Relaxed structures from a DFT study of the reaction C6H6N* + H2 → aniline + H* at a full inhibitor layer of aniline (bound by aniline → C6H6N* + ½ H2; 5.4 per nm²) on bare Cu(111)

They can include metastable forms and reference structures, such as a clean host or a free molecule. Learned potentials proposed many of the starting structures, and made any amorphous part.

A slab (C48Cu108H50N8), relaxed in r2SCAN+rVV10 with the first 54 atoms held:
214
Lattice="13.0813 0 0 -6.5407 11.3288 0 0 0 27.5" pbc="T T F"
Cu 2.907 0 6
Cu 7.267 0 6
Cu 11.628 0 6
Cu 0.727 1.259 6
Cu 5.087 1.259 6
Cu 9.448 1.259 6
Cu -1.454 2.518 6
Cu 2.907 2.518 6
Cu 7.267 2.518 6
Cu 0.727 3.776 6
Cu 5.087 3.776 6
Cu 9.448 3.776 6
Cu -1.454 5.035 6
Cu 2.907 5.035 6
Cu 7.267 5.035 6
Cu -3.634 6.294 6
Cu 0.727 6.294 6
Cu 5.087 6.294 6
Cu -1.454 7.553 6
Cu 2.907 7.553 6
Cu 7.267 7.553 6
Cu -3.634 8.811 6
Cu 0.727 8.811 6
Cu 5.087 8.811 6
Cu -5.814 10.07 6
Cu -1.453 10.07 6
Cu 2.907 10.07 6
Cu 1.454 0 8.055
Cu 5.814 0 8.055
Cu 10.174 0 8.055
Cu -0.727 1.259 8.055
Cu 3.634 1.259 8.055
Cu 7.994 1.259 8.055
Cu 1.454 2.518 8.055
Cu 5.814 2.518 8.055
Cu 10.174 2.518 8.055
Cu -0.727 3.776 8.055
Cu 3.634 3.776 8.055
Cu 7.994 3.776 8.055
Cu -2.907 5.035 8.055
Cu 1.454 5.035 8.055
Cu 5.814 5.035 8.055
Cu -0.727 6.294 8.055
Cu 3.634 6.294 8.055
Cu 7.994 6.294 8.055
Cu -2.907 7.553 8.055
Cu 1.454 7.553 8.055
Cu 5.814 7.553 8.055
Cu -5.087 8.811 8.055
Cu -0.727 8.811 8.055
Cu 3.634 8.811 8.055
Cu -2.907 10.07 8.055
Cu 1.454 10.07 8.055
Cu 5.814 10.07 8.055
Cu 8.695 0.028 10.121
Cu 6.53 1.204 10.09
Cu 10.879 1.24 10.109
Cu 2.175 1.278 10.149
Cu 4.348 2.498 10.085
Cu 8.721 2.491 10.058
Cu -2.15 3.746 10.073
Cu 6.493 3.746 10.085
Cu 2.186 3.776 10.104
Cu 0.002 5.046 10.11
Cu 4.328 5.001 10.131
Cu 8.715 5.044 10.054
Cu -2.219 6.26 10.124
Cu 2.192 6.314 10.118
Cu 6.544 6.288 10.082
Cu 0.029 7.545 10.132
Cu 4.361 7.542 10.079
Cu -2.19 8.788 10.069
Cu 2.172 8.802 10.083
Cu -0.03 10.046 10.134
Cu 4.379 10.039 10.067
Cu -4.349 10.057 10.117
Cu -6.518 11.315 10.099
Cu -2.226 11.302 10.128
Cu -0.022 2.455 10.16
Cu -4.361 7.559 10.156
Cu 6.534 8.749 10.167
Cu 7.274 2.451 12.041
Cu 9.414 3.799 11.952
Cu 7.241 4.947 12.024
Cu -1.427 7.505 12.033
Cu 2.93 10.154 11.994
Cu 5.102 1.209 12.062
Cu 0.717 3.72 12.055
Cu -1.455 4.993 12.136
Cu 5.112 6.242 12.052
Cu 3.02 7.651 12.136
Cu -1.54 10.029 12.146
Cu 7.274 9.994 12.079
Cu 5.118 11.282 12.062
Cu 2.833 0.066 12.209
Cu 11.626 2.472 12.212
Cu 2.969 2.59 12.173
Cu 5.122 3.729 12.237
Cu 2.848 5.141 12.174
Cu 9.423 6.246 12.238
Cu 0.723 6.295 12.226
Cu -3.602 8.792 12.186
Cu 0.795 8.801 12.189
Cu 5.149 8.797 12.244
Cu 0.697 1.208 12.308
Cu 9.46 1.25 12.28
Cu 7.27 7.437 12.302
Cu 0.704 11.314 12.261
N 10.305 2.356 13.758
N 3.977 3.283 13.827
N 1.905 5.961 13.824
N 3.903 8.544 13.798
N -2.586 9.378 13.846
N 0.57 10.047 13.779
N 1.828 0.713 13.913
H 9.721 3.19 13.887
H 7.21 4.241 13.893
H -1.128 4.69 13.944
H -1.869 4.934 13.919
N 8.354 6.741 13.902
H -1.486 6.914 13.965
H 3.406 9.411 14.012
H -0.365 9.678 13.959
H 3.53 4.159 14.095
H 2.341 6.847 14.074
H 7.155 9.617 14.112
H 5.174 0.852 14.196
H 2.279 1.576 14.212
H 0.823 3.51 14.154
H -3.013 10.24 14.18
H 5.152 6.187 14.317
H -4.332 7.597 14.285
H 11.526 0.112 14.619
H 8.351 0.906 14.696
C 7.599 4.589 14.858
C -1.672 7.368 14.939
C 4.346 2.669 15.035
C 1.571 5.342 15.031
C 8.167 5.864 14.98
C 4.317 8.046 15.044
C -2.228 8.648 14.994
C 4.949 1.41 15.109
C 10.779 2.087 15.051
C 1.007 4.064 15.08
C -5.582 10.047 15.059
C 1.104 10.248 15.075
C -4.982 11.311 15.08
C 4.934 6.802 15.195
C 8.222 0.132 15.447
C 11.381 0.873 15.387
H 7.005 2.764 15.801
H 10.154 4.002 15.815
H 0.459 8.328 15.773
C 7.447 3.741 15.946
H -0.949 5.657 16.009
C 10.601 3.046 16.061
C -1.357 6.656 16.087
C 0.895 9.275 16.058
H 3.622 9.784 16.096
C 4.085 3.337 16.242
H 3.61 4.307 16.212
H 2.285 6.972 16.245
H 6.865 8.332 16.154
C 4.078 8.808 16.197
C 7.319 9.311 16.217
C 1.93 0.493 16.336
C 5.286 0.857 16.337
H 0.272 2.473 16.284
C 0.704 3.462 16.287
C 1.83 5.989 16.251
C 8.564 6.251 16.272
C -2.441 9.193 16.267
H -2.879 10.175 16.347
H 2.402 1.464 16.392
H -4.081 7.23 16.414
H -0.788 11.214 16.373
C 5.269 6.334 16.457
H 5.742 5.369 16.552
C 11.728 0.609 16.702
C 8.515 0.386 16.78
H 5.617 10.979 16.947
H 8.917 1.351 17.054
C 7.837 4.15 17.216
C -1.556 7.223 17.341
C 10.957 2.776 17.372
C 8.394 5.414 17.365
C -2.1 8.498 17.417
C 1.194 9.531 17.386
C 5.036 1.536 17.523
C 4.431 2.785 17.463
C 0.958 4.113 17.489
C 1.528 5.381 17.458
C 4.407 8.331 17.454
C -5.382 9.827 17.453
C -4.821 11.097 17.501
C 5 7.083 17.596
C 11.512 1.547 17.706
C 1.725 10.762 17.758
H 7.707 3.487 18.064
H 10.793 3.537 18.128
H 1.006 8.762 18.126
H -1.297 6.667 18.234
H 8.712 5.764 18.342
H 4.2 8.951 18.32
H 2.025 0.203 18.447
H 4.219 3.345 18.369
H 0.719 3.629 18.428
H 1.75 5.908 18.38
H -2.275 8.967 18.38
H 7.549 9.243 18.354
H 5.314 1.091 18.471
H 5.268 6.699 18.573
H 11.785 1.319 18.73
H 1.948 10.979 18.797

A slab (C48Cu108H50N8), relaxed in r2SCAN+rVV10 with the first 54 atoms held:
214
Lattice="13.0813 0 0 -6.5407 11.3288 0 0 0 27.5" pbc="T T F"
Cu 2.907 0 6
Cu 7.267 0 6
Cu 11.628 0 6
Cu 0.727 1.259 6
Cu 5.087 1.259 6
Cu 9.448 1.259 6
Cu -1.454 2.518 6
Cu 2.907 2.518 6
Cu 7.267 2.518 6
Cu 0.727 3.776 6
Cu 5.087 3.776 6
Cu 9.448 3.776 6
Cu -1.454 5.035 6
Cu 2.907 5.035 6
Cu 7.267 5.035 6
Cu -3.634 6.294 6
Cu 0.727 6.294 6
Cu 5.087 6.294 6
Cu -1.454 7.553 6
Cu 2.907 7.553 6
Cu 7.267 7.553 6
Cu -3.634 8.811 6
Cu 0.727 8.811 6
Cu 5.087 8.811 6
Cu -5.814 10.07 6
Cu -1.453 10.07 6
Cu 2.907 10.07 6
Cu 1.454 0 8.055
Cu 5.814 0 8.055
Cu 10.174 0 8.055
Cu -0.727 1.259 8.055
Cu 3.634 1.259 8.055
Cu 7.994 1.259 8.055
Cu 1.454 2.518 8.055
Cu 5.814 2.518 8.055
Cu 10.174 2.518 8.055
Cu -0.727 3.776 8.055
Cu 3.634 3.776 8.055
Cu 7.994 3.776 8.055
Cu -2.907 5.035 8.055
Cu 1.454 5.035 8.055
Cu 5.814 5.035 8.055
Cu -0.727 6.294 8.055
Cu 3.634 6.294 8.055
Cu 7.994 6.294 8.055
Cu -2.907 7.553 8.055
Cu 1.454 7.553 8.055
Cu 5.814 7.553 8.055
Cu -5.087 8.811 8.055
Cu -0.727 8.811 8.055
Cu 3.634 8.811 8.055
Cu -2.907 10.07 8.055
Cu 1.454 10.07 8.055
Cu 5.814 10.07 8.055
Cu 8.68 0.002 10.063
Cu 6.535 1.217 10.108
Cu 2.174 1.282 10.139
Cu 10.904 1.259 10.089
Cu 4.348 2.503 10.082
Cu 8.7 2.523 10.102
Cu 6.495 3.739 10.113
Cu 10.895 3.745 10.085
Cu 2.184 3.783 10.111
Cu 0.015 5.044 10.078
Cu 4.328 5.012 10.127
Cu 8.744 4.999 10.136
Cu -2.23 6.276 10.097
Cu 2.192 6.319 10.123
Cu 6.56 6.276 10.085
Cu 0.022 7.543 10.128
Cu 4.369 7.543 10.079
Cu -2.195 8.788 10.069
Cu 2.174 8.799 10.077
Cu -0.042 10.041 10.122
Cu 4.388 10.042 10.064
Cu -4.355 10.054 10.113
Cu -6.517 11.321 10.095
Cu -2.232 11.299 10.114
Cu -0.021 2.475 10.16
Cu 8.718 7.543 10.157
Cu 6.538 8.747 10.168
Cu 5.058 1.202 12.041
Cu -1.438 5.041 12.023
Cu -1.444 7.498 12.039
Cu 2.924 10.153 11.975
Cu 11.637 0.008 12.061
Cu 9.441 1.219 12.058
Cu 7.247 2.439 12.129
Cu 0.713 3.763 12.072
Cu 7.255 4.948 12.052
Cu 5.125 6.255 12.053
Cu 3.035 7.662 12.135
Cu -1.548 10.027 12.148
Cu 7.261 10.018 12.075
Cu 2.815 0.074 12.198
Cu -1.454 2.535 12.239
Cu 2.948 2.607 12.167
Cu 9.439 3.684 12.217
Cu 5.084 3.757 12.22
Cu 2.847 5.169 12.183
Cu 0.701 6.293 12.236
Cu -3.614 8.796 12.169
Cu 0.796 8.779 12.169
Cu 5.154 8.822 12.238
Cu 0.681 11.264 12.213
Cu 0.689 1.244 12.284
Cu 9.428 6.23 12.265
Cu 7.274 7.449 12.305
N 3.942 3.317 13.825
N 1.884 6.006 13.825
N 3.899 8.607 13.784
N -2.611 9.383 13.832
N 0.585 10.033 13.769
N 1.821 0.759 13.886
H 6.844 2.192 13.86
H 7.586 2.458 13.863
N 10.761 3.32 13.857
N 8.365 6.833 13.917
H -2.348 4.326 14.041
H 7.149 4.434 14.012
H -1.517 6.877 14.001
H 2.318 6.901 14.049
H 3.414 9.486 13.973
H -0.317 9.598 13.967
H 3.489 4.191 14.088
H 7.12 9.68 14.11
H 5.082 0.863 14.215
H 2.278 1.621 14.176
H -3.047 10.243 14.16
H 0.723 3.599 14.258
H -4.3 7.699 14.251
H 11.635 0.812 14.388
H 5.111 6.254 14.389
H 8.581 0.835 14.508
C 4.321 2.719 15.036
C 7.549 4.769 14.971
C 8.142 6.031 15.046
C -1.678 7.388 14.957
C 4.292 8.142 15.049
C -2.238 8.671 14.987
C 1.117 10.304 15.046
C 1.524 0.056 15.061
C 4.917 1.456 15.12
C 10.909 2.712 15.112
C 1.557 5.429 15.057
C -5.633 10.13 15.054
C 0.977 4.163 15.161
C 4.89 6.895 15.246
C 8.321 0.17 15.324
C 11.401 1.41 15.27
H 0.376 8.481 15.901
H 6.944 2.981 15.991
H 3.614 9.924 16.036
C 7.396 3.96 16.087
H -0.911 5.727 16.061
C -1.336 6.719 16.122
C 0.851 9.43 16.108
C 4.08 3.406 16.237
H 3.603 4.376 16.2
H 10.236 4.453 16.171
C 1.841 6.123 16.245
H 2.283 7.109 16.192
H 6.771 8.45 16.177
C 4.049 8.943 16.175
C -2.445 9.247 16.249
C 7.232 9.425 16.226
C 1.885 0.588 16.31
C 5.288 0.927 16.349
C 10.635 3.451 16.273
C 8.528 6.473 16.322
H -2.896 10.227 16.307
H 2.369 1.555 16.353
C 0.713 3.608 16.401
H -4.106 7.45 16.427
H -0.782 11.286 16.389
C 11.645 0.894 16.533
H 0.272 2.626 16.453
C 5.193 6.462 16.527
C 8.579 0.542 16.634
H 5.505 11.223 16.625
H 5.652 5.495 16.66
H 9.014 1.511 16.824
C 7.788 4.414 17.342
C 8.341 5.684 17.447
C -1.533 7.314 17.364
C -2.092 8.584 17.414
C 1.154 9.785 17.412
C 5.057 1.625 17.528
C 4.44 2.869 17.46
C 10.885 2.933 17.533
C 1.572 5.563 17.483
C 4.346 8.5 17.451
C -5.487 9.965 17.457
C -4.9 11.224 17.487
C 1.008 4.297 17.573
C 4.917 7.248 17.639
C 11.406 1.652 17.676
C 1.722 11.025 17.689
H 7.656 3.781 18.212
H 0.927 9.089 18.212
H -1.256 6.784 18.267
H 4.137 9.15 18.294
H 1.932 0.348 18.429
H 4.238 3.438 18.361
H 10.675 3.546 18.404
H 1.811 6.129 18.377
H 8.652 6.071 18.412
H -2.267 9.075 18.366
H 7.414 9.406 18.367
H 5.355 1.196 18.477
H 0.791 3.845 18.533
H 5.161 6.887 18.632
H 8.465 -0.001 18.709
H 11.621 1.241 18.655

A slab (C42Cu108H43N7), relaxed in r2SCAN+rVV10 with the first 54 atoms held:
200
Lattice="13.0813 0 0 -6.5407 11.3288 0 0 0 27.5" pbc="T T F"
Cu 2.907 0 6
Cu 7.267 0 6
Cu 11.628 0 6
Cu 0.727 1.259 6
Cu 5.087 1.259 6
Cu 9.448 1.259 6
Cu -1.454 2.518 6
Cu 2.907 2.518 6
Cu 7.267 2.518 6
Cu 0.727 3.776 6
Cu 5.087 3.776 6
Cu 9.448 3.776 6
Cu -1.454 5.035 6
Cu 2.907 5.035 6
Cu 7.267 5.035 6
Cu -3.634 6.294 6
Cu 0.727 6.294 6
Cu 5.087 6.294 6
Cu -1.454 7.553 6
Cu 2.907 7.553 6
Cu 7.267 7.553 6
Cu -3.634 8.811 6
Cu 0.727 8.811 6
Cu 5.087 8.811 6
Cu -5.814 10.07 6
Cu -1.453 10.07 6
Cu 2.907 10.07 6
Cu 1.454 0 8.055
Cu 5.814 0 8.055
Cu 10.174 0 8.055
Cu -0.727 1.259 8.055
Cu 3.634 1.259 8.055
Cu 7.994 1.259 8.055
Cu 1.454 2.518 8.055
Cu 5.814 2.518 8.055
Cu 10.174 2.518 8.055
Cu -0.727 3.776 8.055
Cu 3.634 3.776 8.055
Cu 7.994 3.776 8.055
Cu -2.907 5.035 8.055
Cu 1.454 5.035 8.055
Cu 5.814 5.035 8.055
Cu -0.727 6.294 8.055
Cu 3.634 6.294 8.055
Cu 7.994 6.294 8.055
Cu -2.907 7.553 8.055
Cu 1.454 7.553 8.055
Cu 5.814 7.553 8.055
Cu -5.087 8.811 8.055
Cu -0.727 8.811 8.055
Cu 3.634 8.811 8.055
Cu -2.907 10.07 8.055
Cu 1.454 10.07 8.055
Cu 5.814 10.07 8.055
Cu -2.183 6.273 10.046
Cu 6.553 6.256 10.045
Cu 0.018 0.006 10.096
Cu 6.533 1.222 10.106
Cu 2.173 1.289 10.146
Cu 10.892 1.26 10.1
Cu 4.354 2.507 10.093
Cu 8.709 2.515 10.095
Cu 10.883 3.743 10.097
Cu 2.189 3.779 10.11
Cu 6.492 3.756 10.127
Cu 0.027 5.037 10.077
Cu 8.727 4.982 10.108
Cu 2.196 6.315 10.127
Cu 0.032 7.544 10.132
Cu 4.367 7.538 10.091
Cu -4.35 7.558 10.106
Cu -2.188 8.794 10.071
Cu 2.174 8.8 10.088
Cu 6.517 8.792 10.101
Cu -0.042 10.048 10.135
Cu 4.384 10.034 10.086
Cu -4.348 10.059 10.125
Cu -2.227 11.311 10.129
Cu 2.139 11.325 10.078
Cu -0.03 2.478 10.166
Cu 4.339 5.018 10.169
Cu -1.43 5.032 12.008
Cu -1.447 7.485 12.031
Cu 2.935 10.149 12.006
Cu 11.623 0.01 12.071
Cu 5.087 1.211 12.073
Cu 9.405 1.229 12.089
Cu 7.253 2.465 12.108
Cu 0.722 3.752 12.073
Cu 7.305 4.965 12.114
Cu 9.45 6.216 12.07
Cu 5.178 6.256 12.1
Cu 7.321 7.49 12.087
Cu 3.011 7.646 12.145
Cu -1.6 10.013 12.143
Cu 7.241 10.029 12.057
Cu 2.814 0.071 12.206
Cu 2.979 2.607 12.178
Cu 2.863 5.154 12.191
Cu 0.706 6.287 12.239
Cu -3.661 8.717 12.222
Cu 0.777 8.788 12.178
Cu 0.676 11.299 12.243
Cu 0.68 1.243 12.285
Cu 11.61 2.536 12.259
Cu 9.408 3.691 12.268
Cu 5.146 3.754 12.29
Cu 5.122 8.832 12.352
H 6.014 7.486 13.013
N 0.481 10.018 13.745
N 3.952 3.31 13.844
N 1.853 5.927 13.836
N -2.665 9.33 13.827
N 1.807 0.736 13.877
N 10.684 3.288 13.872
H -1.674 6.784 13.917
N 3.753 8.501 13.865
H -0.452 9.634 13.919
H 3.484 4.176 14.108
H -2.359 4.289 14.07
H 2.297 6.813 14.071
H 3.216 9.334 14.104
H 7.246 9.584 14.064
H 5.152 0.886 14.216
H 2.257 1.597 14.183
H 0.637 3.531 14.243
H -3.081 10.194 14.171
H 11.566 0.8 14.4
H 4.988 6.11 14.368
H 8.248 0.889 14.64
C -1.869 7.25 14.891
C 1.494 0.021 15.044
C -2.388 8.546 14.961
C -5.607 10.069 15.018
C 0.997 10.232 15.043
C 4.907 1.434 15.132
C 4.309 2.694 15.057
C 10.735 2.652 15.123
C 0.874 4.096 15.149
C 1.48 5.351 15.058
C 4.233 8.006 15.093
C 4.858 6.76 15.231
C 11.262 1.365 15.282
C 8.116 0.12 15.399
H 0.318 8.326 15.764
H -1.146 5.531 15.94
C -1.579 6.519 16.032
C 0.768 9.272 16.038
H 6.865 8.345 16.114
H 3.549 4.325 16.234
H 9.898 4.331 16.177
H 2.219 7.011 16.214
C -2.621 9.072 16.238
C 7.252 9.352 16.181
H 3.57 9.744 16.169
C 1.798 0.566 16.301
C 4.024 3.354 16.263
C 10.354 3.353 16.281
C 1.747 6.039 16.255
C 4.047 8.774 16.253
H -3.02 10.073 16.328
C 5.192 0.855 16.36
H 2.254 1.546 16.356
H 0.094 2.579 16.427
C 0.558 3.551 16.384
H -0.904 11.2 16.396
C 11.489 0.841 16.545
H 5.801 5.361 16.54
C 5.304 6.321 16.471
H 5.395 11.188 16.636
C 8.381 0.399 16.73
H 8.749 1.378 16.993
C -1.822 7.055 17.292
C -2.349 8.338 17.38
C 1.063 9.548 17.363
C -5.545 9.915 17.422
C 4.913 1.522 17.546
C 4.33 2.782 17.487
C 10.607 2.835 17.543
C 1.428 5.489 17.485
C 4.447 8.309 17.494
C -5.005 11.195 17.47
C 0.831 4.237 17.561
C 5.088 7.08 17.616
C 11.194 1.581 17.685
C 1.589 10.785 17.72
H 0.863 8.792 18.115
H -1.59 6.479 18.18
H -2.549 8.784 18.348
H 7.355 9.35 18.328
H 1.782 0.326 18.421
H 4.096 3.329 18.394
H 10.341 3.419 18.417
H 1.655 6.051 18.385
H 4.269 8.928 18.367
H 5.15 1.059 18.496
H 0.576 3.794 18.517
H 5.42 6.72 18.582
H 11.407 1.177 18.668
H 1.791 11.022 18.758

A slab (C42Cu108H43N7), relaxed in r2SCAN+rVV10 with the first 54 atoms held:
200
Lattice="13.0813 0 0 -6.5407 11.3288 0 0 0 27.5" pbc="T T F"
Cu 2.907 0 6
Cu 7.267 0 6
Cu 11.628 0 6
Cu 0.727 1.259 6
Cu 5.087 1.259 6
Cu 9.448 1.259 6
Cu -1.454 2.518 6
Cu 2.907 2.518 6
Cu 7.267 2.518 6
Cu 0.727 3.776 6
Cu 5.087 3.776 6
Cu 9.448 3.776 6
Cu -1.454 5.035 6
Cu 2.907 5.035 6
Cu 7.267 5.035 6
Cu -3.634 6.294 6
Cu 0.727 6.294 6
Cu 5.087 6.294 6
Cu -1.454 7.552 6
Cu 2.907 7.552 6
Cu 7.267 7.552 6
Cu -3.634 8.811 6
Cu 0.727 8.811 6
Cu 5.087 8.811 6
Cu -5.814 10.07 6
Cu -1.454 10.07 6
Cu 2.907 10.07 6
Cu 1.454 0 8.056
Cu 5.814 0 8.056
Cu 10.174 0 8.056
Cu -0.727 1.259 8.056
Cu 3.634 1.259 8.056
Cu 7.994 1.259 8.056
Cu 1.454 2.518 8.056
Cu 5.814 2.518 8.056
Cu 10.174 2.518 8.056
Cu -0.727 3.776 8.056
Cu 3.634 3.776 8.056
Cu 7.994 3.776 8.056
Cu -2.907 5.035 8.056
Cu 1.454 5.035 8.056
Cu 5.814 5.035 8.056
Cu -0.727 6.294 8.056
Cu 3.634 6.294 8.056
Cu 7.994 6.294 8.056
Cu -2.907 7.552 8.056
Cu 1.454 7.552 8.056
Cu 5.814 7.552 8.056
Cu -5.087 8.811 8.056
Cu -0.727 8.811 8.056
Cu 3.634 8.811 8.056
Cu -2.907 10.07 8.056
Cu 1.454 10.07 8.056
Cu 5.814 10.07 8.056
Cu 0.02 0.003 10.098
Cu 8.678 0 10.074
Cu 6.533 1.218 10.105
Cu 2.174 1.286 10.148
Cu 10.892 1.258 10.101
Cu 4.358 2.505 10.093
Cu 8.709 2.516 10.095
Cu 10.883 3.743 10.096
Cu 2.187 3.774 10.113
Cu 6.504 3.773 10.146
Cu 0.026 5.04 10.076
Cu 4.328 5.002 10.139
Cu 8.726 4.978 10.101
Cu -2.212 6.274 10.066
Cu 2.195 6.316 10.127
Cu 6.55 6.265 10.059
Cu 0.031 7.543 10.129
Cu 4.37 7.542 10.084
Cu -4.349 7.561 10.096
Cu -2.194 8.794 10.073
Cu 2.175 8.798 10.087
Cu 6.525 8.772 10.135
Cu -0.043 10.046 10.137
Cu 4.376 10.047 10.07
Cu -4.35 10.062 10.125
Cu -2.226 11.311 10.13
Cu -0.03 2.478 10.164
Cu -1.431 5.033 12.006
Cu 5.133 6.249 12.042
Cu -1.446 7.485 12.026
Cu 2.919 10.149 11.998
Cu 11.623 0.01 12.07
Cu 5.09 1.208 12.073
Cu 9.407 1.222 12.089
Cu 7.258 2.466 12.103
Cu 0.718 3.75 12.074
Cu 9.441 6.222 12.119
Cu 7.289 7.486 12.135
Cu 3.029 7.65 12.145
Cu -1.59 10.01 12.146
Cu 7.245 10.018 12.071
Cu 2.818 0.07 12.208
Cu 2.983 2.61 12.181
Cu 7.297 4.98 12.175
Cu 2.854 5.143 12.182
Cu 0.711 6.288 12.245
Cu -3.657 8.738 12.218
Cu 0.785 8.78 12.174
Cu 5.138 8.824 12.238
Cu 0.685 1.239 12.285
Cu -1.464 2.534 12.258
Cu 5.153 3.749 12.277
Cu 9.417 3.675 12.256
Cu 0.677 11.301 12.253
H 8.032 6.242 13.097
N 0.511 9.999 13.742
N 3.981 3.309 13.841
N 1.892 5.929 13.829
N 3.949 8.486 13.825
N -2.648 9.34 13.832
N 1.821 0.746 13.879
N 10.691 3.278 13.871
H -1.659 6.791 13.903
H -0.427 9.633 13.925
H 3.529 4.183 14.11
H -2.364 4.28 14.069
H 5.377 6.197 14.124
H 2.35 6.807 14.068
H 3.437 9.327 14.096
H 7.269 9.587 14.094
H 5.166 0.876 14.19
H 2.268 1.611 14.177
H 0.645 3.544 14.237
H -3.059 10.202 14.184
H 11.596 0.797 14.39
H 8.311 0.838 14.664
C -1.849 7.252 14.88
C 4.357 2.692 15.048
C 4.433 7.93 15.017
C -2.364 8.55 14.96
C -5.57 10.079 15.043
C 1.056 10.178 15.034
C 1.524 0.035 15.053
C 4.947 1.427 15.11
C 10.756 2.642 15.121
C 0.905 4.101 15.143
C 1.533 5.345 15.051
C 5.15 6.729 15.052
C 11.293 1.358 15.275
C 8.186 0.055 15.408
H 0.374 8.261 15.723
H -1.123 5.524 15.913
C -1.552 6.512 16.015
C 0.833 9.199 16.011
H 3.638 4.33 16.24
H 9.914 4.314 16.184
H 6.151 5.261 16.239
C 1.833 6.017 16.247
H 2.333 6.975 16.202
H 6.946 8.356 16.161
C 4.183 8.577 16.238
C -2.583 9.07 16.243
C 7.314 9.37 16.215
H 3.648 9.521 16.235
C 1.84 0.591 16.304
C 5.254 0.844 16.331
H 2.294 1.573 16.345
C 10.377 3.338 16.283
C 4.101 3.353 16.26
C 5.59 6.189 16.251
H -2.977 10.072 16.342
H 0.109 2.594 16.423
C 0.59 3.558 16.379
H -0.848 11.187 16.358
C 11.527 0.831 16.536
H 5.434 11.178 16.623
C 8.461 0.307 16.743
H 8.83 1.281 17.022
C -1.784 7.042 17.279
C 1.14 9.446 17.339
C 4.593 8.018 17.437
C -2.305 8.327 17.379
C -5.48 9.946 17.449
C 5.001 1.512 17.524
C 4.426 2.776 17.476
C 10.642 2.819 17.542
C 1.514 5.472 17.479
C 5.298 6.818 17.458
C -4.95 11.23 17.481
C 0.888 4.234 17.556
C 11.237 1.569 17.679
C 1.673 10.676 17.716
H 0.941 8.678 18.078
H -1.548 6.46 18.162
H 1.842 0.373 18.425
H 4.213 3.323 18.389
H 10.378 3.401 18.419
H 1.766 6.023 18.379
H 5.629 6.385 18.394
H 4.368 8.539 18.362
H -2.494 8.769 18.351
H 7.435 9.386 18.361
H 5.252 1.045 18.469
H 0.632 3.793 18.512
H 11.456 1.163 18.66
H 1.882 10.892 18.757
